Relaxed structures: amorphous Si oxynitride with 27% N

A learned potential made each cell by melting and quenching, and set its density. DFT then relaxed only the atoms.

A cell of the glass (N14O37Si29), relaxed in r2SCAN:
80
Lattice="10.1975 0 0 0 10.1975 0 0 0 10.1975" pbc="T T T"
Si 1.451 5.818 0.041
Si 8.062 2.227 0.429
O 2.544 6.828 0.71
N 2.106 1.813 0.911
N 7.031 8.777 0.918
N 10.147 6.08 0.988
Si 2.959 8.345 1.085
O 9.326 2.683 1.311
O 6.89 1.853 1.54
O 4.45 8.564 1.62
Si 5.97 8.801 2.168
O 2.023 8.869 2.282
Si 2.299 2.109 2.49
O 7.818 6.101 2.481
Si 9.443 5.956 2.573
O 3.381 3.362 2.84
Si 9.624 2.876 2.889
Si 6.844 1.434 3.118
O 5.531 5.006 3.07
O 9.623 4.474 3.233
O 0.904 2.431 3.297
O 2.865 0.885 3.431
N 6.018 10.14 3.353
N 5.954 7.688 3.529
Si 6.616 6.152 3.576
O 9.964 7.08 3.638
Si 4.625 3.836 3.681
Si 2.344 9.595 3.713
N 8.43 1.926 3.778
O 5.76 2.512 3.991
Si 5.332 8.934 4.537
O 0.89 9.398 4.469
N 3.546 8.892 4.772
Si 0.055 8.054 4.91
O 7.173 5.772 5.071
N 4.456 3.977 5.388
Si 8.553 1.972 5.525
O 3.594 6.389 5.48
O 8.814 8.446 5.6
Si 5.751 2.888 5.719
Si 2.836 7.76 5.919
O 7.803 0.641 6.028
N 7.436 3.232 5.984
N 1.118 7.319 6.042
O 6.134 8.882 5.968
O 10.025 2.084 6.227
Si 7.813 4.903 6.285
Si 3.444 5.023 6.318
Si 7.657 9.278 6.374
O 9.373 5.335 6.517
O 5.081 1.745 6.596
O 1.831 4.809 6.626
O 2.356 1.166 7
Si 0.653 5.911 7.027
Si 0.797 1.495 7.441
O 3.276 8.093 7.429
O 6.922 5.083 7.627
Si 3.863 1.448 7.669
O 4.09 5.193 7.776
O 0.029 0.135 7.953
O 7.825 9.147 8.014
O 4.495 0.083 8.253
O 0.908 2.514 8.689
Si 4.003 8.818 8.655
N 3.674 2.669 8.812
N 0.496 6.206 8.754
Si 9.046 9.823 8.946
Si 3.972 4.33 9.143
O 5.311 7.886 9.051
Si 6.932 4.913 9.24
N 7.705 6.453 9.638
O 8.44 0.918 9.732
O 7.668 3.523 9.703
Si 2.153 2.737 9.781
O 5.411 4.776 9.829
Si 9.419 6.847 9.797
O 9.521 8.503 9.771
O 2.919 9.05 9.827
Si 6.702 7.832 9.858
N 2.446 4.464 9.973

A cell of the glass (N14O37Si29), relaxed in r2SCAN:
80
Lattice="10.1975 0 0 0 10.1975 0 0 0 10.1975" pbc="T T T"
Si 0.922 4.749 0.26
O 0.743 6.364 0.333
Si 5.849 3.944 0.727
O 9.745 4.033 0.714
N 4.792 9.781 0.791
O 7.705 9.9 0.887
Si 8.58 3.019 1.134
Si 4.924 1.256 1.193
N 4.47 6.929 1.33
O 1.985 4.426 1.397
Si 2.131 0.513 1.523
O 3.406 1.517 1.749
O 4.607 4.262 1.691
O 2.499 9.126 1.687
N 7.21 3.814 1.775
Si 4.043 8.547 1.851
Si 7.628 0.606 2.244
O 6.145 1.312 2.273
N 8.918 1.828 2.347
Si 4.507 5.592 2.606
O 1.119 0.86 2.725
Si 1.686 4.765 2.947
O 0.634 5.981 3.161
Si 0.138 1.968 3.385
O 7.671 9.734 3.402
O 0.947 3.395 3.49
Si 7.116 4.281 3.497
O 3.116 5.355 3.458
O 4.297 8.535 3.48
N 5.86 5.458 3.684
O 8.571 4.981 3.815
Si 9.606 6.151 4.203
O 8.942 7.627 4.173
Si 7.79 8.694 4.601
O 6.991 3.107 4.683
O 10.006 1.624 4.957
Si 4.723 8.195 5.042
N 6.406 7.866 5.05
Si 6.049 6.119 5.344
O 0.107 6.022 5.674
N 4.448 6.651 5.785
O 8.142 9.762 5.803
O 3.962 9.277 6.011
Si 7.006 3.515 6.336
N 6.917 5.168 6.36
Si 9.958 2.122 6.499
O 1.088 2.957 6.815
O 9.998 8.477 6.771
O 2.895 4.74 6.917
Si 0.535 7.026 6.853
N 2.196 7.383 7.007
N 8.371 2.559 7.071
Si 3.504 6.217 7.112
Si 2.955 8.906 7.238
Si 8.943 9.605 7.16
O 5.835 2.805 7.323
O 2.039 10.196 7.538
N 9.96 0.835 7.788
Si 2.23 3.573 7.783
O 3.365 2.504 8.218
O 10.069 6.447 8.207
O 5.174 0.525 8.447
Si 8.403 1.483 8.477
Si 4.938 2.149 8.49
N 7.942 9.943 8.518
O 4.181 6.232 8.62
O 3.628 8.726 8.707
Si 1.047 0.068 8.814
O 1.462 4.157 9.073
O 0.61 8.794 9.325
Si 4.942 9.386 9.342
N 6.08 8.087 9.436
Si 10.12 7.333 9.563
Si 7.572 8.867 9.837
O 8.278 2.213 9.899
Si 5.187 6.618 9.869
O 6.082 5.255 9.982
O 8.634 7.666 10.07
O 1.502 0.814 10.188
N 5.36 2.459 10.153

A cell of the glass (N14O37Si29), relaxed in r2SCAN:
80
Lattice="10.1975 0 0 0 10.1975 0 0 0 10.1975" pbc="T T T"
O 8.217 2.859 0.259
Si 8.221 5.965 0.333
O 5.352 8.795 0.615
Si 5.037 2.787 0.962
O 8.741 7.379 1.047
O 4.297 1.372 1.256
O 2.885 8.99 1.387
O 0.365 9.199 1.492
Si 7.822 3.345 1.772
N 7.796 5.107 1.825
O 4.309 6.683 1.768
Si 4.318 8.351 1.797
O 6.322 2.82 1.898
N 3.877 3.697 1.881
O 1.903 1.296 2.003
Si 9.879 7.854 2.127
Si 1.711 9.86 2.109
Si 3.317 2.031 2.429
O 0.642 6.529 2.38
Si 4.17 5.28 2.649
O 8.533 2.439 2.94
Si 7.091 5.983 3.243
O 6.92 7.645 3.207
N 4.656 9.05 3.374
O 2.802 5.377 3.467
N 5.572 5.328 3.723
Si 1.336 5.924 3.738
O 9.651 8.37 3.699
N 1.857 9.578 3.805
O 7.188 0.111 3.886
Si 6.264 8.923 4.036
N 3.762 1.507 4.061
Si 7.68 1.677 4.126
O 6.38 2.608 4.354
Si 3.449 9.925 4.375
O 0.567 4.711 4.461
O 8.101 5.757 4.498
Si 0.78 8.563 4.68
O 1.429 7.09 4.837
Si 4.95 2.336 5.043
O 8.575 1.862 5.473
Si 5.21 5.29 5.455
O 4.112 6.508 5.55
O 0.959 2.569 5.697
O 4.533 3.799 5.661
N 5.938 8.697 5.739
Si 0.425 4.108 5.955
N 3.429 9.286 6.025
Si 8.093 5.965 6.107
O 5.368 1.264 6.176
O 0.537 8.971 6.227
Si 4.491 7.883 6.313
O 8.477 7.462 6.645
N 9.324 4.969 6.719
N 6.467 5.744 6.671
Si 6.003 10.102 6.784
Si 8.548 1.457 7.045
N 7.71 10.183 7.087
Si 1.208 2.275 7.303
O 2.528 1.348 7.567
Si 3.221 10.049 7.592
O 10.036 1.459 7.713
N 1.154 3.986 7.658
Si 0.8 8.351 7.748
Si 8.246 8.689 7.712
O 0.891 6.734 7.934
O 4.677 7.228 7.863
O 7.61 2.444 7.953
Si 0.104 5.293 8.146
Si 6.211 6.698 8.207
N 4.879 9.965 8.173
O 2.146 9.058 8.338
O 9.648 8.834 8.518
N 6.91 8.245 8.646
Si 7.096 2.178 9.459
O 6.877 5.892 9.518
Si 5.94 9.461 9.463
O 9.448 5.42 9.56
O 5.629 2.924 9.654
O 6.869 0.589 9.82

A cell of the glass (N14O39Si30), relaxed in r2SCAN:
83
Lattice="10.3229 0 0 0 10.3229 0 0 0 10.3229" pbc="T T T"
O 0.193 3.209 0.157
N 2.624 7.679 0.255
O 8.06 10.291 0.351
N 5.243 6.189 0.711
Si 5.179 2.389 0.843
O 7.886 6.46 0.785
O 3.01 5 1.139
Si 3.62 6.483 1.07
Si 6.483 7.252 1.187
Si 2.49 1.096 1.601
N 6.672 2.099 1.643
Si 7.329 0.505 1.71
N 3.638 2.433 1.777
Si 0.259 2.993 1.77
Si 2.394 8.402 1.821
O 0.957 1.527 2.001
Si 2.928 3.922 2.332
O 9.125 3.382 2.382
O 0.876 8.14 2.355
O 3.44 7.294 2.487
N 2.9 9.963 2.467
O 6.182 9.981 2.46
O 1.326 3.9 2.587
O 6.566 7.619 2.812
N 8.443 0.915 2.946
Si 7.83 2.527 2.865
O 3.637 4.408 3.729
Si 6.254 8.98 3.748
Si 0.636 8.265 3.958
O 7.168 3.027 4.245
Si 3.256 9.632 4.187
O 10.121 9.583 4.299
Si 8.824 0.185 4.41
O 10.122 6.958 4.43
O 4.761 9.022 4.4
O 2.122 8.52 4.622
N 7.43 9.545 5.003
O 3.138 0.583 5.206
Si 3.675 3.943 5.269
O 9.24 1.419 5.461
O 4.959 3.062 5.608
Si 6.557 2.772 5.734
N 2.298 3.07 5.837
Si 9.741 6.439 5.919
O 0.334 5.106 6.136
O 3.11 5.247 6.29
O 8.175 6.172 6.262
O 6.74 1.325 6.421
Si 2.525 1.476 6.43
O 5.45 5.695 6.377
O 7.225 3.828 6.732
Si 1.654 4.401 6.717
Si 7.362 10.155 6.721
O 1.09 0.908 6.881
O 10.238 7.635 6.864
Si 9.85 1.262 6.994
Si 6.929 5.397 7.014
Si 4.157 6.245 7.417
N 9.049 10.128 7.439
O 3.398 1.521 7.817
O 2.725 7.067 7.849
O 5.148 7.493 7.824
O 9.666 2.583 7.984
Si 9.886 8.684 8.033
N 6.626 9.636 8.157
O 1.404 4.121 8.281
O 4.281 5.172 8.655
N 6.948 5.621 8.745
O 1.015 8.962 8.728
Si 5.318 8.735 8.8
N 3.758 9.407 8.831
Si 2.471 8.244 8.95
Si 10.287 3.765 8.986
N 8.758 7.962 9.111
Si 3.6 0.715 9.222
O 9.51 5.204 9.156
Si 8.336 6.302 9.53
Si 7.588 9.184 9.552
Si 5.542 5.159 9.673
O 4.92 1.21 10.055
O 2.387 0.817 10.31
O 5.517 3.691 10.304
N 6.226 8.461 10.292

A cell of the glass (N14O37Si29), relaxed in r2SCAN:
80
Lattice="10.1975 0 0 0 10.1975 0 0 0 10.1975" pbc="T T T"
Si 6.502 3.534 0.358
O 1.664 9.023 0.427
N 8.626 1.027 0.729
O 6.157 5.079 0.651
O 0.835 4.953 0.98
Si 5.841 6.59 1.049
Si 7.608 9.799 1.027
O 7.375 7.196 1.084
O 6.135 9.709 1.806
N 6.325 2.808 2.012
Si 1.894 9.264 2.021
O 3.321 2.39 2.129
Si 9.454 0.705 2.231
O 8.697 9.417 2.25
N 1.027 0.584 2.349
O 3.522 9.173 2.276
Si 0.239 4.585 2.445
O 8.81 4.272 2.469
O 5.305 6.661 2.574
O 0.915 3.181 2.806
Si 1.933 1.972 2.932
Si 4.791 2.366 2.898
O 1.282 8.136 3.009
Si 4.981 9.539 2.979
Si 7.743 3.142 3.08
O 8.682 1.767 3.253
O 0.703 5.694 3.55
N 4.627 0.827 3.68
O 3.213 6.637 4.044
O 4.625 3.428 4.124
Si 4.824 6.818 4.135
Si 1.618 6.943 4.064
N 5.326 8.501 4.465
N 7.195 3.741 4.645
N 2.172 1.724 4.658
Si 3.474 0.622 5.084
O 5.344 5.674 5.199
O 9.939 3.233 5.302
Si 5.537 4.025 5.325
O 1.325 7.322 5.638
Si 0.766 1.985 5.671
O 2.568 9.539 5.682
O 9.989 0.663 5.827
Si 8.406 3.472 5.839
Si 5.806 9.305 6.003
N 4.775 0.535 6.205
O 7.846 2.091 6.431
N 7.455 9.7 6.608
Si 8.617 0.717 6.72
Si 2.083 8.334 6.692
N 4.933 3.275 6.961
O 8.346 4.55 7.036
O 1.306 2.361 7.126
O 3.36 7.716 7.506
O 5.646 8.515 7.486
Si 4.818 1.551 7.556
O 1.088 8.678 7.977
Si 6.707 9.562 8.216
O 8.992 0.916 8.298
O 4.55 5.592 8.33
O 3.349 1.517 8.39
O 5.939 0.803 8.534
Si 4.301 4.018 8.461
Si 1.94 2.394 8.598
Si 8.653 4.748 8.62
O 0.07 4.901 8.742
O 7.928 6.179 8.934
Si 3.764 6.889 8.879
N 2.605 3.911 9.029
N 2.145 6.615 9.488
Si 1.105 8.005 9.491
Si 9.142 1.912 9.58
O 0.618 2.162 9.596
O 5.226 3.206 9.575
N 8.095 3.402 9.634
Si 1.431 5.062 9.648
N 7.489 9.014 9.625
Si 8.196 7.456 9.886
O 9.803 7.609 9.976
O 4.783 7.288 10.163

A cell of the glass (N14O39Si30), relaxed in r2SCAN:
83
Lattice="10.3229 0 0 0 10.3229 0 0 0 10.3229" pbc="T T T"
O 4.021 8.173 0.138
N 1.459 8.807 0.223
N 3.857 0.574 0.439
O 2.504 3.173 0.386
O 9.356 10.243 0.433
Si 9.253 3.752 0.483
N 1.57 5.947 0.455
O 8.449 2.369 0.588
Si 3.776 2.28 0.733
Si 10.049 8.812 0.691
O 6.701 0.511 0.82
N 8.027 4.947 0.812
O 6.07 6.807 0.822
Si 8.263 0.884 1.114
Si 4.678 7.393 1.399
O 0.145 3.566 1.591
O 3.804 6.089 1.89
Si 2.176 6.286 2.076
O 4.3 2.678 2.205
N 9.493 8.428 2.31
Si 7.646 4.938 2.513
O 4.626 8.541 2.578
O 8.487 0.737 2.721
O 6.381 4.013 2.85
O 2.155 7.754 2.833
O 1.324 5.316 3.046
O 7.432 6.466 2.994
Si 0.193 4.139 3.1
O 8.925 4.395 3.314
Si 9.063 9.737 3.44
Si 5.138 3.226 3.502
Si 8.614 7.425 3.497
Si 3.363 8.557 3.661
O 0.623 3.144 4.241
O 7.996 8.766 4.22
N 2.626 9.924 4.433
O 5.581 2.009 4.485
O 4.341 4.191 4.534
O 9.51 6.557 4.525
O 10.228 10.07 4.484
O 3.942 7.587 4.808
Si 1.161 9.403 5.258
O 1.024 7.85 5.663
Si 2.711 0.834 5.836
O 5.849 5.961 5.816
O 2.211 2.394 5.95
Si 0.734 3.29 5.877
Si 0.072 6.52 5.881
Si 4.797 4.674 6.04
Si 5.618 1.755 6.112
Si 4.631 7.04 6.137
N 1.007 5.089 6.215
N 4.304 0.671 6.502
N 7.132 1.168 6.621
O 1.496 10.319 6.566
N 9.742 2.751 6.674
N 3.695 5.753 6.789
N 5.304 3.31 6.974
O 4.968 8.302 7.073
O 9.423 6.773 7.15
Si 8.447 2.174 7.423
Si 2.158 5.533 7.424
Si 4.528 9.742 7.668
O 8.013 8.834 7.768
Si 7.421 10.322 7.877
O 1.707 6.905 8.242
O 7.527 3.211 8.413
Si 8.695 7.493 8.386
O 8.601 0.914 8.518
Si 5.952 3.479 8.579
O 2.281 4.394 8.572
O 3.19 9.614 8.565
N 5.855 10.213 8.682
O 7.479 6.564 8.899
O 5.732 4.82 9.44
O 10.295 4.018 9.586
Si 1.131 7.261 9.714
N 9.764 7.67 9.723
O 5.191 2.393 9.835
Si 1.545 4.348 10.014
Si 5.488 0.679 10.107
Si 6.86 5.792 10.15
Si 3.016 9.43 10.18
